Relaxed structures: AlPd on amorphous HfO2

The learned potential PET-MAD made the oxide and the electrode by melting and quenching. DFT then relaxed the atoms toward forces of 0.1 eV/Å.

A periodic stack of oxide and electrode (Al39Hf42O84Pd38), relaxed in r2SCAN:
203
Lattice="10.5 0 0 0 10.5 0 0 0 26.338" pbc="T T T"
O 8.526 3.146 0.123
Hf 3.436 5.785 0.132
Hf 5.057 0.158 0.339
O 0.889 2.205 0.787
O 6.591 9.178 0.898
Hf 6.442 7.068 1.032
O 2.291 7.125 1.125
O 10.065 7.817 1.084
O 8.6 0.824 1.511
O 0.265 4.721 1.471
O 4.908 5.897 1.63
O 2.951 4.382 1.669
O 1.38 9.896 1.673
O 4.186 9.466 1.778
Hf 9.888 9.706 1.838
O 5.613 1.093 2.143
O 8.048 6.416 2.255
Hf 10.042 6.275 2.422
Hf 1.5 3.242 2.476
Hf 2.606 8.582 2.553
O 6.126 7.704 3.011
Hf 6.377 9.661 2.986
O 8.469 8.932 3.205
O 2.504 1.649 3.338
Hf 8.661 1.916 3.284
Hf 3.893 5.167 3.295
O 10.266 3.159 3.473
O 0.808 7.481 3.486
O 10.112 0.332 3.587
Hf 4.506 1.648 3.698
O 5.072 3.624 3.68
O 3.683 7.14 3.909
O 7.435 0.623 4.14
O 2.166 4.381 4.139
O 7.662 3.373 4.283
O 9.312 5.67 4.281
Hf 7.699 7.107 4.281
O 4.85 10.26 4.346
O 2.079 9.5 4.452
Hf 1.141 0.817 4.916
O 6.216 6.053 5.205
O 6.889 8.892 5.215
Hf 8.802 9.955 5.258
Hf 9.425 3.935 5.375
Hf 0.927 8.059 5.415
O 9.701 1.855 5.455
O 9.316 7.967 5.491
O 5.384 1.926 5.584
Hf 6.087 3.914 5.607
O 4.132 4.926 5.73
Hf 4.299 7.031 5.792
O 2.242 2.132 5.956
O 0.252 9.935 6.108
Hf 5.776 10.438 6.195
Hf 2.395 4.04 6.347
O 2.365 6.956 6.268
O 0.473 4.714 6.506
O 7.878 4.314 6.644
O 7.711 0.273 6.789
O 4.633 8.748 6.81
Pd 3.517 1.199 7.976
Pd 10.04 7.847 7.971
Al 0.396 5.42 8.28
Al 7.475 4.447 8.407
Al 8.017 0.739 8.469
Pd 5.297 3.201 8.463
Al 4.128 9.136 8.526
Al 1.275 1.465 8.746
Pd 9.973 3.187 8.921
Pd 2.377 3.848 9.134
Pd 5.675 0.345 9.392
Al 4.657 5.242 9.432
Pd 10.073 10.239 9.542
Pd 8.809 6.089 9.615
Al 8.157 8.627 9.562
Pd 3.122 7.166 9.832
Pd 5.887 7.54 9.883
Pd 7.504 2.532 9.98
Al 0.703 7.799 10.072
Pd 2.265 10.02 10.184
Al 3.543 1.726 10.43
Pd 0.707 1.926 11.1
Al 9.284 4.12 11.094
Al 1.706 5.307 11.102
Pd 6.778 4.934 11.19
Al 8.722 0.813 11.259
Al 4.406 9.188 11.429
Pd 4.29 3.803 11.599
Pd 6.852 9.666 11.557
Al 7.654 7.169 11.727
Al 5.967 1.728 11.762
Al 4.596 6.405 11.886
Al 10.302 9.237 12.05
Pd 10.135 6.617 12.143
Pd 2.22 8.098 12.376
Al 2.265 0.18 12.694
Al 2.296 2.957 12.69
Pd 8.126 2.654 12.88
Pd 0.164 4.054 13.122
Al 10.366 1.492 13.373
Pd 2.653 5.376 13.416
Al 8.094 5.049 13.537
Pd 4.255 1.657 13.577
Pd 6.145 7.988 13.597
Pd 8.552 10.292 13.651
Al 6.061 10.48 13.916
Pd 5.55 5.261 13.974
Al 8.868 7.85 14.043
Al 3.832 7.298 14.351
Al 1.055 6.98 14.469
Pd 0.706 9.486 14.451
Al 6.309 2.936 14.573
Pd 3.613 9.723 14.685
Pd 1.759 1.819 14.954
Al 3.748 3.747 15.009
Pd 9.501 2.895 15.425
Pd 9.538 5.828 15.429
Al 1.14 4.257 15.531
Al 7.005 6.469 15.723
Al 9.737 0.485 15.761
Pd 7.313 1.19 16.006
Pd 7.532 8.905 15.968
Pd 2.751 6.012 16.347
Pd 4.95 7.726 16.467
Al 9.981 8.025 16.523
Al 5.373 10.143 16.478
Al 2.362 8.499 16.592
Al 7.894 4.073 16.781
Pd 5.464 4.635 16.797
Al 2.953 0.671 16.857
Al 5.389 2.154 17.32
Pd 2.97 3.183 17.318
Al 0.694 2.116 17.455
Pd 0.574 10.074 17.597
Pd 10.35 4.401 17.694
Al 8.511 10.031 17.836
Al 4.505 6.246 18.353
O 5.571 1.801 19.18
O 8.181 10.49 19.526
Hf 4.023 3.015 19.747
O 10.409 5.282 19.883
O 5.581 9.158 19.912
O 4.669 6.641 20.076
O 7.465 6.753 20.134
Hf 0.978 3.64 20.213
O 2.781 4.596 20.221
Hf 10.05 0.11 20.433
Hf 6.342 0.361 20.382
O 2.627 2.015 20.688
O 10.159 2.102 20.672
O 1.425 10.019 20.947
O 5.218 4.107 21.086
Hf 9.053 6.138 21.054
Hf 6.156 7.778 21.184
O 9.756 8.501 21.181
O 8.501 4.24 21.718
Hf 3.834 5.647 21.66
O 7.172 1.699 21.752
O 4.821 0.626 21.897
O 2.056 6.467 22.002
Hf 1.145 8.248 22.021
Hf 2.868 0.521 22.066
O 6.946 9.577 22.15
Hf 6.692 3.557 22.264
O 0.823 3.67 22.294
O 9.56 0.398 22.413
O 4.827 7.159 22.717
O 7.803 7.151 22.695
O 2.929 9.076 22.695
Hf 9.647 2.505 22.762
O 10.222 6.411 22.778
O 3.27 4.438 23.22
Hf 8.787 8.996 23.173
Hf 6.334 0.699 23.557
Hf 1.246 5.241 23.603
O 5.356 2.593 23.71
O 0.38 8.854 23.697
O 2.395 1.367 23.825
O 6.883 4.815 23.81
O 7.872 2.365 23.989
O 9.736 4.215 24.124
Hf 8.584 6.045 24.326
Hf 3.878 8.251 24.33
O 7.898 10.272 24.474
Hf 3.57 2.978 24.627
O 2.391 6.785 24.733
O 5.025 9.948 24.655
O 10.39 1.85 24.789
O 8.979 7.902 24.923
O 1.951 4.107 25.342
O 0.061 5.962 25.41
Hf 6.724 3.692 25.463
O 2.308 9.304 25.451
Hf 0.582 7.962 25.631
Hf 1.53 0.67 25.763
Hf 8.635 1.122 25.788
O 6.464 1.47 25.847
O 4.752 4.116 25.836
O 4.841 7.198 25.806
Hf 10.45 3.779 26.027
O 7.405 5.658 26.062
O 10.182 10.133 26.117
O 3.459 1.401 26.181

A periodic stack of oxide and electrode (Al39Hf42O84Pd38), relaxed in r2SCAN:
203
Lattice="10.5 0 0 0 10.5 0 0 0 25.784" pbc="T T T"
O 0.51 0.54 0.015
O 6.429 8.539 0.006
Hf 5.209 2.842 0.156
O 9.123 7.727 0.33
Hf 7.336 10.34 0.291
O 4.43 0.907 0.488
O 7.006 1.795 0.613
O 0.762 5.463 0.912
Hf 2.227 7.111 0.892
O 3.583 8.733 0.972
O 3.648 3.132 1.451
O 8.979 10.142 1.52
O 9.428 2.916 1.615
O 6.776 6.529 1.686
Hf 5.31 8 1.712
O 2.087 0.78 1.766
O 3.88 6.275 1.805
Hf 0.014 1.087 1.908
O 5.911 3.872 1.853
O 1.155 8.199 2.146
O 6.319 9.74 2.119
Hf 9.691 8.229 2.342
Hf 3.901 1.255 2.515
Hf 7.432 2.692 2.528
O 9.231 6.197 2.623
Hf 10.331 4.476 2.67
Hf 4.009 4.536 2.83
O 5.918 1.482 3.295
O 1.86 4.803 3.278
O 0.158 10.249 3.459
O 0.413 2.462 3.576
O 8.441 1.248 3.694
O 8.141 4.198 3.7
Hf 7.344 6.174 3.663
O 5.649 7.726 3.772
O 8.184 8.351 3.798
O 3.458 2.699 3.942
O 3.413 10.32 3.867
Hf 7.028 10.251 3.975
O 5.453 5.031 4.262
O 0.175 7.661 4.33
O 2.843 7.507 4.489
Hf 1.694 9.27 4.486
Hf 1.75 3.142 4.949
O 0.051 4.654 4.949
Hf 1.425 6.192 5.143
Hf 9.921 0.822 5.155
O 5.523 10.118 5.316
Hf 4.563 8.218 5.407
O 1.738 1.184 5.466
O 8.31 6.308 5.458
O 2.86 4.816 5.642
O 8.352 10.085 5.638
Hf 9.264 8.201 5.835
Hf 3.785 0.705 5.908
O 0.272 9.628 5.957
Hf 8.824 4.436 6.249
Hf 4.868 4.568 6.198
O 3.015 9.353 6.166
O 9.609 2.433 6.362
O 4.317 2.607 6.459
O 6.853 4.154 6.65
O 4.849 6.623 6.551
O 0.549 6.979 6.731
Pd 6.128 9.4 7.511
Al 10.258 2.463 8.13
Al 3.788 2.645 8.245
Al 5.18 7.046 8.287
Pd 8.046 7.264 8.262
Pd 1.968 1.117 8.376
Pd 1.682 4.164 8.449
Al 0.158 6.563 8.418
Al 6.864 4.254 8.574
Al 4.389 0.019 8.915
Pd 9.251 4.616 8.858
Pd 4.443 4.789 9.129
Al 9.306 9.075 9.279
Pd 5.798 2.223 9.671
Al 6.471 8.736 9.767
Pd 10.235 0.691 10.06
Al 2.513 5.988 10.091
Pd 3.84 8.205 10.142
Al 2.107 10.104 10.335
Al 1.402 2.648 10.372
Pd 6.439 6.29 10.434
Pd 0.742 7.953 10.444
Al 8.82 2.854 10.568
Al 8.923 6.528 10.694
Al 7.823 0.41 10.751
Pd 0.383 4.998 11.108
Al 5.357 4.134 11.339
Pd 5.448 10.46 11.255
Pd 2.816 3.855 11.973
Pd 7.644 8.515 11.96
Pd 6.695 2.231 12.249
Al 4.138 1.796 12.282
Pd 1.633 1.157 12.405
Pd 8.477 4.467 12.411
Pd 3.974 6.284 12.397
Al 5.097 8.407 12.405
Al 0.004 9.56 12.392
Pd 2.536 8.88 12.544
Al 1.47 6.701 12.57
Pd 9.238 1.287 12.729
Al 6.497 6.114 12.881
Al 0.361 3.244 13.043
Al 9.026 7.03 13.393
Al 6.927 0.02 13.587
Pd 5.148 4.07 13.835
Pd 4.41 10.368 14.068
Pd 0.158 5.411 14.194
Al 7.903 2.972 14.336
Al 2.708 4.811 14.348
Pd 9.003 9.437 14.444
Al 2.617 1.87 14.682
Al 3.476 7.901 14.691
Pd 6.13 7.95 14.7
Pd 1.516 10.054 14.763
Pd 7.621 5.481 14.915
Al 10.207 1.238 14.992
Al 0.561 7.83 14.97
Al 5.414 1.902 15.177
Al 5.141 5.758 15.821
Pd 0.736 3.32 15.895
Al 8.311 7.568 15.967
Pd 7.817 1.015 16.075
Pd 3.804 3.572 16.27
Pd 2.159 6.347 16.257
Al 5.806 9.917 16.255
Pd 6.644 3.557 16.569
Al 10.279 5.517 16.73
Pd 3.495 0.492 16.863
Pd 4.399 7.976 17.024
Al 9.035 3.061 17.12
Al 2.07 8.941 17.057
Pd 0.333 0.4 17.233
Pd 10.31 7.957 17.419
Al 2.123 2.441 17.592
Pd 8.026 5.681 17.638
Al 8.607 9.687 17.597
Al 5.069 3.292 18.348
O 9.069 2.645 18.919
O 7.361 9.749 18.933
O 2.003 2.517 19.347
O 4.878 7.306 19.404
Hf 7.522 1.261 19.501
O 5.293 1.859 19.467
O 4.995 4.342 19.791
Hf 3.223 0.79 19.874
Hf 8.431 4.541 19.978
Hf 5.777 8.93 20.022
O 2.319 5.781 20.138
O 7.452 6.301 20.068
Hf 0.216 2.113 20.221
O 1.308 0.208 20.294
O 10.417 4.261 20.311
O 4.092 9.699 20.485
Hf 4.146 5.962 20.631
O 9.849 7.384 20.696
O 9.177 0.767 20.782
O 7.362 3.033 20.757
O 6.566 0.382 21.104
Hf 0.114 9.298 21.172
Hf 0.733 5.907 21.251
Hf 5.328 2.942 21.37
O 3.626 1.819 21.611
O 1.635 7.967 21.555
Hf 8.103 7.135 21.751
O 6.265 8.176 21.834
O 0.816 2.152 22.122
O 3.831 4.258 22.09
O 8.796 5.188 22.059
O 8.818 9.104 22.277
O 6.168 4.939 22.418
O 4.016 6.893 22.607
Hf 7.661 0.643 22.739
O 1.413 4.814 22.789
Hf 2.479 2.936 23.02
O 6.359 2.339 23.093
O 0.563 9.833 23.117
O 8.893 2.238 23.322
Hf 7.744 3.936 23.374
Hf 2.28 7.851 23.443
O 0.176 6.951 23.488
Hf 4.663 5.221 23.78
Hf 5.549 8.467 23.785
O 7.852 7.429 23.855
Hf 0.147 1.3 23.987
O 6.399 10.282 24.039
O 2.34 1.179 24.128
O 3.693 9.177 24.065
Hf 9.714 8.572 24.301
O 3.873 3.522 24.543
O 8.842 10.466 24.546
O 0.788 3.175 24.603
Hf 0.481 5.116 24.685
O 8.901 5.017 24.825
O 2.513 6.225 24.778
O 5.447 6.709 24.859
O 6.401 4.413 24.962
O 1.378 8.564 25.242
Hf 7.461 6.388 25.558
Hf 2.582 10.406 25.658

A periodic stack of oxide and electrode (Al39Hf42O84Pd38), relaxed in r2SCAN:
203
Lattice="10.5 0 0 0 10.5 0 0 0 25.4649" pbc="T T T"
O 0.869 0.912 0.058
Hf 2.469 10.289 0.203
Hf 4.424 3.896 0.316
Hf 0.718 4.633 0.293
Hf 6.074 9.537 0.537
O 9.437 5.863 0.793
Hf 10.483 7.789 0.908
Hf 9.694 1.336 1.159
O 7.637 2.357 1.24
O 6.87 5.397 1.174
O 7.29 7.921 1.208
O 1.518 6.328 1.27
O 10.015 3.429 1.384
O 4.261 6.105 1.416
O 9.763 9.645 1.353
O 2.213 8.831 1.583
O 2.456 3.952 1.675
O 3.431 0.546 1.752
O 4.917 2.813 1.941
Hf 8.292 4.282 2.232
O 4.975 8.638 2.211
O 6.883 10.356 2.231
O 1.004 1.524 2.492
Hf 6 6.887 2.48
Hf 2.979 2.283 2.841
Hf 6.333 1.629 2.919
O 10.094 7.758 2.943
O 9.104 0.956 3.101
Hf 2.879 5.616 3.084
Hf 8.618 9.405 3.058
Hf 3.435 9.51 3.227
O 6.86 5.454 3.664
O 7.36 3.101 3.757
O 9.294 5.022 3.826
O 2.573 7.589 3.781
O 4.46 0.99 3.912
O 7.392 7.953 3.873
O 3.862 3.922 4.084
O 4.605 6.339 4.103
Hf 0.338 1.002 4.28
O 1.747 9.972 4.311
O 1.472 5.197 4.377
Hf 0.73 8.115 4.636
O 1.996 2.255 4.659
O 9.798 9.636 4.738
O 6.917 0.777 4.84
Hf 8.116 6.47 4.989
O 4.478 9.194 5.136
Hf 5.616 4.714 5.153
O 9.825 2.55 5.292
Hf 0.006 4.595 5.506
O 10.004 6.712 5.605
Hf 7.815 2.352 5.74
O 5.536 2.825 5.824
Hf 3.993 7.41 5.839
Hf 5.134 0.507 5.934
Hf 3.18 3.094 6.047
O 7.896 4.489 6.021
O 6.26 6.577 6.097
O 2.018 7.706 6.269
O 3.953 5.173 6.428
O 3.552 1.3 6.714
O 1.48 3.81 6.842
Al 8.376 4.365 7.861
Al 6.335 6.833 7.953
Al 1.781 7.577 8.015
Pd 9.765 2.324 8.134
Pd 7.14 1.45 8.279
Al 3.978 5.49 8.282
Pd 10.108 6.066 8.45
Al 1.202 4.151 8.626
Pd 4.205 7.927 8.715
Pd 8.285 8.149 8.694
Pd 6.154 4.352 8.816
Al 6.174 9.647 8.819
Al 9.155 10.452 8.853
Pd 0.331 8.676 9.538
Al 5.141 1.647 9.786
Pd 3.707 3.656 9.848
Al 7.993 5.884 9.896
Pd 2.065 6.15 9.994
Pd 1.303 2.112 10.067
Al 8.802 2.25 10.35
Al 2.206 10.168 10.556
Pd 6.398 7.842 10.733
Pd 10.115 4.375 10.78
Al 5.45 5.401 10.981
Pd 4.666 10.004 10.975
Pd 7.406 0.147 11.099
Pd 10.196 0.182 11.192
Pd 6.647 3.158 11.187
Al 3.7 7.668 11.301
Al 8.947 8.271 11.326
Al 2.119 4.134 11.597
Pd 3.068 1.597 12.132
Pd 1.281 8.359 12.173
Pd 8.139 5.901 12.304
Al 0.38 2.404 12.387
Al 5.595 1.471 12.689
Pd 4.434 3.903 12.78
Al 0.228 5.788 12.82
Pd 8.523 2.145 12.935
Pd 2.729 6.102 12.992
Al 6.377 9.141 12.979
Pd 5.5 6.712 13.083
Al 3.32 9.787 13.206
Al 8.99 10.214 13.314
Al 6.845 4.051 13.629
Pd 1.041 0.35 13.702
Pd 9.632 7.788 13.933
Pd 1.746 3.561 14.111
Pd 9.297 4.324 14.46
Al 1.599 7.675 14.559
Al 7.445 6.797 14.672
Pd 5.19 0.138 14.771
Al 4.576 5.284 14.865
Al 4.852 8.141 15.034
Al 7.324 1.484 15.072
Al 3.045 1.607 15.052
Al 10.241 2.064 15.075
Pd 7.752 9.37 15.313
Pd 5.257 2.982 15.518
Al 10.367 9.726 15.632
Pd 2.661 9.575 15.694
Al 0.933 5.253 15.962
Pd 3.239 6.64 16.286
Al 7.052 4.68 16.399
Pd 9.068 6.147 16.529
Pd 8.846 1.095 17.003
Pd 1.282 2.755 16.965
Al 3.451 4.086 16.997
Pd 6.367 7.434 16.968
Pd 0.769 7.867 16.972
Al 6.351 10.191 17.171
Al 9.448 3.678 17.279
Pd 4.136 0.95 17.374
Al 1.626 0.357 17.517
Al 8.838 8.445 17.478
Al 4.084 8.802 17.502
Al 6.405 2.325 17.698
O 3.981 4.573 18.7
O 0.843 0.117 19.148
O 1.305 6.89 19.2
O 3.969 8.199 19.181
O 9.699 3.945 19.257
O 6.474 6.313 19.264
O 9.069 8.595 19.341
O 6.272 2.809 19.473
Hf 0.101 1.911 19.74
Hf 7.657 4.552 19.706
Hf 1.082 4.987 19.662
Hf 0.646 8.653 19.733
Hf 4.477 6.287 19.75
O 1.933 3.168 19.92
O 8.744 1.293 19.968
Hf 7.405 7.927 20.311
Hf 3.923 3.254 20.373
O 6.486 9.941 20.369
Hf 4.397 9.795 20.481
O 8.501 6.11 20.753
O 4.342 1.316 20.921
Hf 7.086 1.404 20.939
O 2.899 5.434 20.904
O 2.347 9.345 20.952
O 5.386 4.771 21.095
O 5.354 7.675 21.215
O 7.797 3.543 21.444
O 0.43 1.839 21.644
O 0.432 5.09 21.587
O 0.32 7.912 21.677
O 8.169 8.136 22.141
O 3.354 3.254 22.39
Hf 9.636 6.409 22.512
O 4.606 9.862 22.536
O 7.766 0.643 22.73
O 6.006 2.337 22.702
Hf 6.476 4.407 22.779
Hf 1.638 8.95 22.797
Hf 2.139 4.917 22.853
Hf 4.188 1.42 23.2
O 3.053 7.315 23.237
Hf 5.037 7.966 23.18
O 10.416 10.06 23.223
O 2.392 0.321 23.538
O 8.223 5.335 23.53
Hf 0.469 1.618 23.571
Hf 8.533 9.508 23.605
O 5.793 6.143 23.838
O 0.648 5.942 24.012
O 1.123 3.479 24.088
O 6.695 8.472 24.289
Hf 7.199 1.789 24.534
O 9.251 2.058 24.533
O 9.257 7.749 24.558
O 6.142 3.646 24.719
O 3.081 5.173 24.731
O 5.493 0.658 24.825
O 3.604 2.368 24.903
O 1.428 8.497 24.868
Hf 7.588 6.556 25.085
O 4.216 8.742 25.12
O 7.915 10.496 25.318
Hf 2.971 7.12 25.462

A periodic stack of oxide and electrode (Al39Hf42O84Pd38), relaxed in r2SCAN:
203
Lattice="10.5 0 0 0 10.5 0 0 0 26.3121" pbc="T T T"
O 4.617 0.552 0.198
Hf 5.544 4.526 0.177
Hf 3.384 7.158 0.394
Hf 3.074 1.985 0.469
Hf 7.291 7.238 0.526
O 1.187 1.277 0.805
O 7.114 10.425 0.997
O 9.202 6.178 1.1
O 5.388 7.889 1.095
O 8.998 2.97 1.164
O 1.64 6.474 1.349
O 3.109 8.961 1.444
O 0.501 9.394 1.451
O 6.839 5.415 1.609
O 4.164 5.612 1.601
Hf 7.171 1.967 1.749
Hf 5.061 9.824 1.736
Hf 9.034 9.592 1.845
O 5.415 3.184 1.908
O 2.81 3.325 2.096
Hf 8.892 4.657 2.346
O 7.769 8.114 2.429
O 3.372 0.856 2.469
Hf 2.262 5.237 2.752
Hf 1.839 10.091 2.782
O 8.635 0.696 2.962
O 0.278 4.206 3.046
O 5.848 1.045 3.142
O 7.737 3.173 3.283
Hf 5.71 5.437 3.33
Hf 4.231 2.486 3.521
O 4.93 9.298 3.662
O 9.836 8.921 3.828
O 7.919 5.557 3.919
O 0.797 0.927 4.011
O 3.773 5.904 4.05
O 1.368 6.319 4.386
Hf 7.953 7.622 4.371
O 2.281 8.89 4.363
Hf 0.716 2.888 4.493
O 5.577 3.852 4.544
O 5.988 7.071 4.478
O 2.67 3.599 4.586
Hf 9.127 0.359 4.932
Hf 4.121 7.911 4.912
Hf 5.771 0.05 5.082
O 7.553 9.448 5.108
O 9.431 2.431 5.237
Hf 7.455 3.299 5.32
Hf 0.61 8.03 5.261
O 4.317 1.496 5.412
O 7.294 1.341 5.599
O 9.349 7.061 5.72
Hf 2.583 5.193 5.977
O 0.696 4.226 6.091
O 4.826 9.207 6.21
O 10.276 9.705 6.339
O 3.83 6.748 6.524
O 8.072 4.728 6.614
Hf 9.914 5.504 6.889
O 1.195 6.81 6.907
Al 3.99 1.864 7.228
Al 9.863 9.919 8.093
Pd 8.265 1.485 8.237
Pd 3.542 4.101 8.202
Al 4.426 6.445 8.206
Pd 4.056 9.912 8.216
Al 7.377 5.08 8.348
Pd 6.685 7.579 8.283
Pd 1.66 1.861 8.531
Pd 5.938 3.109 8.623
Al 1.426 6.901 8.738
Al 5.985 0.702 9.058
Al 9.866 2.951 9.4
Pd 9.882 5.491 9.43
Al 1.645 4.203 9.604
Al 2.069 9.852 9.692
Pd 7.845 9.667 9.764
Pd 3.825 1.552 9.993
Pd 10.43 8.339 10.028
Pd 3.306 7.578 10.131
Pd 10.328 0.633 10.154
Al 5.442 8.79 10.231
Pd 5.795 5.836 10.275
Al 8.165 7.129 10.265
Pd 7.883 3.959 10.661
Al 7.943 1.491 10.829
Al 5.532 3.136 11.179
Pd 3.55 4.579 11.153
Pd 1.22 6.084 11.346
Pd 5.844 0.557 11.702
Al 1.596 1.046 11.804
Pd 3.43 9.733 11.958
Al 9.201 9.876 12.044
Al 9.65 4.944 12.104
Pd 7.006 8.426 12.187
Pd 9.801 2.341 12.351
Al 4.534 7.061 12.389
Al 1.6 3.826 12.493
Al 7.024 5.887 12.459
Pd 9.648 7.492 12.61
Al 1.652 8.171 12.614
Pd 3.686 2.114 12.689
Al 7.575 3.206 13.177
Pd 5.39 4.354 13.733
Pd 2.768 5.727 13.671
Al 5.479 9.564 13.839
Pd 7.683 0.574 13.892
Pd 1.365 2.037 14.241
Al 2.747 0.067 14.32
Al 5.458 1.813 14.37
Pd 8.567 5.558 14.374
Al 0.469 6.283 14.402
Al 8.401 8.507 14.479
Al 10.011 0.527 14.643
Pd 6.119 7.105 14.591
Pd 3.478 8.188 14.611
Al 9.979 3.558 14.681
Al 3.198 3.573 14.818
Pd 0.653 8.768 14.969
Pd 7.742 3.014 15.664
Al 4.248 5.928 15.706
Pd 4.541 10.406 16.102
Al 6.787 5.189 16.197
Al 6.502 8.905 16.396
Pd 5.087 3.2 16.524
Pd 1.849 6.451 16.523
Al 6.754 0.983 16.603
Pd 8.819 9.987 16.562
Pd 0.984 3.511 16.706
Pd 8.25 7.195 16.674
Al 2.493 9.04 16.736
Al 3.008 1.752 16.849
Pd 0.944 0.532 16.853
Al 9.762 5.259 16.868
Al 9.458 2.06 17.232
Al 3.097 4.416 17.541
Al 10.392 8.213 17.462
O 9.199 1.81 19.004
O 0.145 8.666 19.255
Hf 10.317 0.161 19.505
O 5.536 2.148 20.102
Hf 7.464 2.011 20.173
O 7.76 3.891 20.224
O 3.691 8.148 20.299
O 1.637 6.015 20.365
O 5.697 5.824 20.478
O 6.178 9.815 20.557
O 3.25 4.138 20.696
Hf 3.819 6.228 20.683
Hf 0.008 7.188 20.677
O 8.433 7.499 20.691
O 8.725 0.045 20.8
O 3.185 0.88 20.901
Hf 7.55 5.604 21.204
O 0.64 0.649 21.322
Hf 1.259 4.213 21.342
Hf 4.328 9.721 21.25
Hf 4.285 2.59 21.508
O 9.806 5.405 21.459
Hf 7.429 8.934 21.768
O 10.298 3.022 22.15
O 7.555 1.864 22.2
O 0.682 8.005 22.244
Hf 9.496 1.143 22.544
O 6.904 7.049 22.622
O 3.779 6.53 22.715
Hf 2.144 0.797 22.807
O 2.448 2.862 22.757
O 2.843 9.369 22.85
O 5.477 9.05 22.918
O 4.326 0.975 22.995
O 7.719 4.523 23.03
O 5.135 3.559 23.12
O 1.392 5.157 23.056
O 8.494 9.868 23.318
Hf 9.648 4.644 23.515
Hf 2.091 7.538 23.54
Hf 6.833 2.789 23.909
O 0.395 0.653 23.994
Hf 5.525 7.097 24.045
O 9.723 6.552 24.159
O 9.011 2.508 24.31
Hf 2.921 4.306 24.367
Hf 4.623 10.223 24.525
O 6.448 0.809 24.557
O 3.859 8.219 24.942
O 2.667 0.455 25.015
O 4.383 5.679 25.195
O 2.041 6.085 25.203
O 1.108 8.328 25.221
O 6.484 8.573 25.216
Hf 7.851 10.038 25.205
O 6.748 5.966 25.4
O 1.727 3.109 25.488
O 10.17 4.532 25.542
O 4.155 3.246 25.671
Hf 0.889 10.202 25.783
Hf 0.043 6.567 25.915
Hf 10.238 2.559 25.965
O 6.828 3.064 25.988
O 9.447 0.467 26.189
O 8.874 8.457 26.294
